Relaxed structures: YSi on Si(110), with segregated Pd

The contact is strained to fit the semiconductor's face, in one or more orientations, and the learned potential PET-MAD chose the terminations. DFT then relaxed each cell, with the semiconductor's middle held.

A periodic cell with two interfaces (Pd2Si64Y16), relaxed in r2SCAN:
82
Lattice="3.8464 5.4397 0 -3.8464 5.4397 0 -0.0141 0.621 39.4772" pbc="T T T"
Si -1.923 2.72 0
Si 1.923 2.72 0
Si 0 4.08 0
Si 0 9.519 0
Si 0 5.44 1.923
Si -1.923 6.8 1.923
Si 1.923 6.8 1.923
Si 0 10.879 1.923
Si 0 4.08 3.846
Si -1.923 8.159 3.846
Si 1.923 8.159 3.846
Si 0 9.519 3.846
Si -0.002 10.892 5.73
Si -0.002 5.431 5.789
Si -1.924 6.802 5.783
Si 1.921 6.803 5.784
Si -0.003 9.467 7.564
Si -0.003 4.084 7.733
Si -1.936 8.148 7.722
Si 1.93 8.148 7.723
Si -0.004 10.85 9.404
Si -0.005 5.414 9.705
Si -1.898 6.814 9.672
Si 1.889 6.814 9.672
Pd -0.005 1.473 11.34
Si -0.005 9.669 11.426
Si -0.004 4.019 11.595
Si -1.791 8.145 11.862
Si 1.782 8.146 11.864
Y -1.923 5.518 13.226
Y 1.913 5.517 13.227
Y -0.006 2.849 14.283
Y -0.004 8.288 14.27
Si -0.005 11.046 15.45
Si -0.005 5.618 15.462
Si -1.924 4.186 16.01
Si 1.913 4.186 16.011
Y -1.93 6.98 17.189
Y 1.92 6.981 17.186
Y -0.005 4.354 18.29
Y -0.006 9.794 18.28
Si -0.006 1.699 19.457
Si -0.004 7.138 19.456
Si -1.93 5.705 20.033
Si 1.919 5.705 20.032
Y -1.927 3.051 21.206
Y -1.929 8.491 21.197
Y -0.007 0.426 22.302
Y -0.003 5.867 22.298
Si -0.001 3.223 23.473
Si -0.009 8.663 23.474
Si -1.928 7.232 24.022
Si 1.918 7.244 24.034
Y -1.929 4.563 25.213
Y 1.919 4.562 25.198
Y 0 1.896 26.255
Y -0.011 7.335 26.255
Si -0.142 4.709 27.617
Si 0.13 10.149 27.616
Si 1.917 3.397 27.884
Si -1.929 3.187 28.053
Pd 1.918 5.943 28.141
Si 0.024 0.603 29.807
Si -0.036 6.043 29.807
Si -1.929 7.443 29.774
Si 1.917 7.447 30.075
Si 1.914 3.334 31.745
Si 0.001 4.709 31.756
Si -0.019 10.149 31.755
Si -1.932 3.392 31.915
Si -0.01 0.617 33.694
Si -0.012 6.057 33.694
Si -1.934 7.429 33.689
Si 1.913 7.407 33.748
Si -1.937 3.341 35.631
Si 1.909 3.341 35.631
Si -0.014 4.701 35.631
Si -0.014 10.14 35.631
Si -0.014 0.621 37.554
Si -0.014 6.061 37.554
Si -1.937 7.421 37.554
Si 1.909 7.421 37.554

A periodic cell with two interfaces (Pd2Si96Y20), relaxed in r2SCAN:
118
Lattice="3.8464 5.4397 0 -7.6929 5.4397 0 -1.2901 -1.4551 38.684" pbc="T T T"
Si -1.923 2.72 0
Si 1.923 2.72 0
Si -3.846 4.08 0
Si 0 4.08 0
Si -1.923 8.159 0
Si -3.846 9.519 0
Si -1.923 1.36 1.923
Si -7.693 5.44 1.923
Si -3.846 5.44 1.923
Si 0 5.44 1.923
Si -5.77 6.8 1.923
Si -1.923 6.8 1.923
Si -1.923 2.72 3.846
Si -3.846 4.08 3.846
Si 0 4.08 3.846
Si -5.77 8.159 3.846
Si -1.923 8.159 3.846
Si -3.846 9.519 3.846
Si -1.916 1.375 5.815
Si -3.868 5.409 5.768
Si 0.001 5.448 5.775
Si -7.681 5.457 5.753
Si -5.755 6.81 5.761
Si -1.951 6.775 5.754
Si -3.9 3.98 7.652
Si 0.022 4.09 7.701
Si -1.981 8.073 7.703
Si -5.726 8.21 7.652
Si -3.825 9.587 7.694
Si -1.92 2.725 7.783
Si -0.011 0.22 9.546
Si -1.991 6.553 9.547
Si -3.962 5.263 9.588
Si -5.699 6.887 9.576
Si 0.094 5.424 9.655
Si -1.961 1.574 9.883
Si -3.625 9.652 11.315
Si -4.072 3.712 11.414
Si -2.161 7.855 11.437
Si 0.179 3.866 11.457
Si -5.424 8.134 11.588
Pd -1.914 2.871 11.965
Y 2.147 5.618 13.301
Y -3.615 5.854 13.331
Si -0.748 4.998 13.36
Si -6.551 5.062 13.362
Y -4.727 2.525 14.026
Y 0.964 2.478 14.116
Si -1.872 3.114 14.425
Si -3.858 8.668 14.439
Si -3.295 4.363 16.015
Si 2.457 4.352 16.09
Y -6.191 5.005 16.261
Y -0.416 4.998 16.26
Y -1.572 1.757 16.93
Y -3.479 7.213 16.885
Si -4.468 2.446 17.04
Si 1.297 2.448 17.087
Si -5.807 3.619 18.826
Si -0.038 3.616 18.849
Y -2.944 4.26 19.025
Y 2.814 4.273 19.04
Y -5.995 6.495 19.642
Y -0.238 6.508 19.658
Si -3.144 7.152 19.833
Si -1.221 1.709 19.856
Si -2.563 2.884 21.642
Si -4.482 8.32 21.594
Y -5.459 3.574 21.752
Y 0.293 3.558 21.797
Y -0.845 0.328 22.422
Y -2.775 5.775 22.424
Si -5.648 6.421 22.593
Si 0.103 6.41 22.669
Si 0.665 2.106 24.244
Si -5.17 2.222 24.26
Y -4.161 8.299 24.568
Y -2.317 2.811 24.658
Si -0.493 0.276 25.321
Si -2.452 5.779 25.325
Y 0.418 4.923 25.353
Y -5.346 5.158 25.386
Pd -5.138 2.469 26.72
Si -5.472 8.088 27.096
Si -1.044 2.927 27.249
Si -3.383 6.914 27.226
Si -2.979 1.629 27.268
Si 0.421 1.131 27.369
Si -5.095 3.769 28.801
Si -3.303 5.358 29.03
Si 2.49 3.897 29.107
Si -1.217 4.23 29.138
Si -7.044 5.124 29.139
Si 0.754 5.52 29.097
Si -5.137 2.619 30.901
Si 0.614 1.197 30.99
Si -3.157 1.364 31.033
Si -1.229 2.711 30.982
Si -3.233 6.694 30.982
Si -5.177 8.013 31.031
Si -5.142 3.97 32.87
Si -1.261 4.009 32.93
Si 2.544 3.974 32.923
Si -7.07 5.328 32.93
Si -3.213 5.337 32.909
Si 0.656 5.375 32.916
Si -3.213 1.265 34.838
Si 0.633 1.265 34.838
Si -5.136 2.625 34.838
Si -1.29 2.625 34.838
Si -3.213 6.704 34.838
Si -5.136 8.064 34.838
Si -5.136 3.985 36.761
Si -1.29 3.985 36.761
Si 2.556 3.985 36.761
Si -7.06 5.344 36.761
Si -3.213 5.344 36.761
Si 0.633 5.344 36.761

A periodic cell with two interfaces (Pd2Si98Y20), relaxed in r2SCAN:
120
Lattice="-3.8464 5.4397 0 -7.6929 -5.4397 0 -3.1461 -2.9713 39.4971" pbc="T T T"
Si -5.77 -2.72 0
Si -7.693 -1.36 0
Si -3.846 -1.36 0
Si -5.77 2.72 0
Si -1.923 2.72 0
Si -3.846 4.08 0
Si -7.693 -5.44 1.923
Si -5.77 -4.08 1.923
Si -7.693 0 1.923
Si -3.846 0 1.923
Si -5.77 1.36 1.923
Si -1.923 1.36 1.923
Si -9.616 -2.72 3.846
Si -5.77 -2.72 3.846
Si -7.693 -1.36 3.846
Si -3.846 -1.36 3.846
Si -5.77 2.72 3.846
Si -3.846 4.08 3.846
Si -1.917 1.346 5.747
Si -7.692 -5.46 5.776
Si -5.783 -4.076 5.787
Si -7.696 0.011 5.772
Si -3.848 -0.002 5.758
Si -5.769 1.368 5.788
Si -9.591 -2.732 7.648
Si -5.791 -2.708 7.72
Si -11.517 -1.381 7.705
Si -3.852 -1.388 7.656
Si -7.706 -1.329 7.706
Si -5.765 2.702 7.745
Si -9.569 -4.151 9.509
Si -7.633 -5.472 9.633
Si -3.828 -0.028 9.554
Si -5.775 -4.029 9.678
Si -7.756 0 9.663
Si -5.785 1.298 9.674
Si -9.594 -2.968 11.488
Si -5.811 -2.56 11.566
Si -11.393 -1.425 11.565
Si -7.833 -1.323 11.611
Si -3.79 -1.261 11.55
Si -5.709 2.706 11.604
Pd -3.456 0.842 12.692
Y -8.387 -5.259 13.824
Si -6.63 -2.908 13.753
Y -6.358 0.058 13.765
Si -4.84 2.619 13.896
Y -9.528 -1.995 14.235
Y -3.752 -2.026 14.428
Si -9.197 0.815 14.76
Si -3.438 0.911 14.986
Si -5.033 -0.058 16.499
Si -10.746 -0.033 16.472
Y -6.578 -2.548 16.634
Y -4.666 2.921 16.707
Y -9.642 -4.683 17.338
Y -7.764 0.733 17.318
Si -9.339 -1.782 17.429
Si -3.618 -1.789 17.467
Si -5.14 -2.653 19.238
Si -10.893 -2.646 19.225
Y -10.572 0.263 19.438
Y -4.812 0.27 19.442
Y -7.928 -1.885 20.05
Y -2.168 -1.878 20.055
Si -9.539 -4.409 20.268
Si -7.599 1.037 20.255
Si -9.124 0.175 22.026
Si -3.403 0.169 22.063
Y -10.792 -2.37 22.155
Y -4.978 -2.347 22.174
Y -8.077 -4.533 22.787
Y -6.165 0.936 22.861
Si -7.71 -1.555 22.994
Si -1.998 -1.58 23.023
Si -9.308 -2.523 24.507
Si -3.55 -2.427 24.734
Y -8.995 0.414 25.068
Y -10.912 -5.057 25.26
Si -7.908 -4.229 25.599
Y -12.053 -1.792 25.672
Y -6.39 -1.67 25.728
Si -6.119 1.296 25.742
Pd -9.298 -2.454 26.801
Si -9.056 -5.627 27.93
Si -7.047 -4.319 27.893
Si -8.967 -0.353 27.945
Si -4.922 -0.289 27.884
Si -6.946 0.947 27.927
Si -10.854 -4.082 28.007
Si -6.972 -2.909 29.822
Si -5.001 -1.611 29.833
Si -6.983 2.417 29.816
Si -12.818 -1.579 29.863
Si -8.928 -1.583 29.942
Si -10.881 -2.899 29.987
Si -8.933 -5.669 31.791
Si -10.859 -4.318 31.848
Si -6.994 -4.312 31.752
Si -5.053 -0.281 31.791
Si -8.907 -0.222 31.84
Si -6.968 1.098 31.777
Si -6.992 -2.979 33.709
Si -12.76 -1.591 33.72
Si -8.912 -1.608 33.738
Si -5.065 -1.621 33.724
Si -6.976 2.466 33.711
Si -10.843 -2.957 33.75
Si -8.916 -5.691 35.651
Si -10.839 -4.331 35.651
Si -6.993 -4.331 35.651
Si -8.916 -0.251 35.651
Si -5.069 -0.251 35.651
Si -6.993 1.109 35.651
Si -10.839 -2.971 37.574
Si -6.993 -2.971 37.574
Si -12.762 -1.611 37.574
Si -8.916 -1.611 37.574
Si -5.069 -1.611 37.574
Si -6.993 2.468 37.574

A periodic cell with two interfaces (Pd4Si125Y22), relaxed in r2SCAN:
151
Lattice="3.8464 5.4397 0 -11.5393 5.4397 0 4.2733 -0.5518 37.4141" pbc="T T T"
Si -5.77 2.72 0
Si -1.923 2.72 0
Si 1.923 2.72 0
Si -7.693 4.08 0
Si -3.846 4.08 0
Si 0 4.08 0
Si -5.77 8.159 0
Si -7.693 9.519 0
Si -1.923 1.36 1.923
Si -7.693 5.44 1.923
Si -3.846 5.44 1.923
Si 0 5.44 1.923
Si 3.846 5.44 1.923
Si -9.616 6.8 1.923
Si -5.77 6.8 1.923
Si -1.923 6.8 1.923
Si -1.923 2.72 3.846
Si 1.923 2.72 3.846
Si -7.693 4.08 3.846
Si -3.846 4.08 3.846
Si 0 4.08 3.846
Si -5.77 8.159 3.846
Si -1.923 8.159 3.846
Si -7.693 9.519 3.846
Si -1.926 1.356 5.745
Si -3.837 5.453 5.747
Si -7.693 5.441 5.785
Si 0 5.426 5.806
Si 3.843 5.434 5.756
Si -9.625 6.8 5.771
Si -5.76 6.799 5.777
Si -1.909 6.811 5.783
Si -1.928 2.716 7.646
Si -7.684 9.48 7.644
Si 1.905 2.722 7.69
Si -7.68 4.09 7.727
Si -3.835 4.106 7.66
Si -5.752 8.152 7.709
Si -1.905 8.176 7.716
Si -0.018 4.095 7.779
Si -1.917 1.295 9.498
Si 1.886 1.337 9.593
Si 3.839 5.367 9.554
Si -3.825 5.507 9.554
Si -7.688 5.476 9.653
Si -5.766 6.867 9.701
Si -1.89 6.858 9.677
Si -0.004 5.418 9.779
Si -3.742 3.983 11.323
Si -1.811 2.601 11.397
Si 1.874 2.536 11.602
Si 3.777 4.126 11.554
Si -1.931 8.218 11.636
Si -7.744 4.202 11.655
Si -5.775 8.136 11.76
Si -0.069 4.14 11.85
Pd 2.959 6.294 12.77
Si -2.936 5.356 13.015
Y 1.71 0.121 13.646
Y -5.969 5.643 13.589
Y 0.154 7.53 13.709
Y 2.126 3.9 13.939
Y -3.596 7.844 14.013
Pd -0.926 4.768 14.272
Si -1.02 1.292 15.121
Si -3.488 4.952 15.247
Si -6.167 8.508 15.22
Si -8.133 7.182 15.691
Si -5.44 3.589 15.783
Si 0.869 5.51 15.905
Y -4.261 9.882 16.911
Y 0.778 2.683 16.953
Y -1.69 6.322 17.031
Y -2.704 2.833 17.132
Y 3.603 4.625 17.094
Y -5.322 6.415 17.103
Si 3.548 1.848 18.169
Si -5.346 3.683 18.291
Si 1.043 5.546 18.348
Si 1.642 0.549 18.883
Si -3.428 7.765 18.93
Si -0.856 4.205 18.961
Y -6.046 8.669 19.977
Y -3.462 5.007 20.141
Y -0.937 1.492 20.158
Y 1.896 3.431 20.248
Y -7.093 5.14 20.172
Y -0.695 7.008 20.35
Si 1.946 0.616 21.325
Si -3.351 7.866 21.443
Si -0.685 4.28 21.615
Si -5.306 6.554 21.897
Si 3.764 4.88 21.979
Si -2.654 2.95 22.119
Pd 3.81 2.053 22.218
Y -5.309 3.687 23.326
Y -5.367 9.189 23.413
Y 0.557 2.137 23.469
Y -2.675 5.709 23.602
Y 1.167 5.781 23.592
Si 3.177 3.689 23.898
Si -5.584 6.277 24.206
Pd -7.908 5.904 24.534
Si -1.493 2.107 25.75
Si -3.38 3.574 25.688
Si -1.488 7.606 25.737
Si 0.378 3.599 25.838
Si -3.443 9.191 25.774
Si 2.273 1.986 25.938
Si 4.174 3.457 26.011
Si -5.309 7.719 26.03
Si -3.419 4.852 27.704
Si -1.526 6.273 27.723
Si -7.285 4.901 27.824
Si 0.417 4.911 27.78
Si -5.33 6.225 27.847
Si 2.323 6.296 27.754
Si 2.298 0.771 27.911
Si 4.206 4.907 27.854
Si -1.515 2.175 29.704
Si -3.425 3.545 29.684
Si 0.398 3.549 29.716
Si 4.243 3.51 29.74
Si -5.345 7.616 29.743
Si -1.496 7.606 29.684
Si -3.412 8.964 29.729
Si 2.311 2.17 29.774
Si -7.27 4.888 31.647
Si -3.423 4.885 31.629
Si 0.419 4.893 31.645
Si 4.26 4.886 31.65
Si -1.499 6.255 31.628
Si 2.342 6.258 31.634
Si 2.338 0.801 31.669
Si -5.344 6.246 31.653
Si -1.496 2.168 33.568
Si 2.35 2.168 33.568
Si -3.42 3.528 33.568
Si 0.427 3.528 33.568
Si 4.273 3.528 33.568
Si -5.343 7.608 33.568
Si -1.496 7.608 33.568
Si -3.42 8.968 33.568
Si 2.35 0.808 35.491
Si -7.266 4.888 35.491
Si -3.42 4.888 35.491
Si 0.427 4.888 35.491
Si 4.273 4.888 35.491
Si -5.343 6.248 35.491
Si -1.496 6.248 35.491
Si 2.35 6.248 35.491
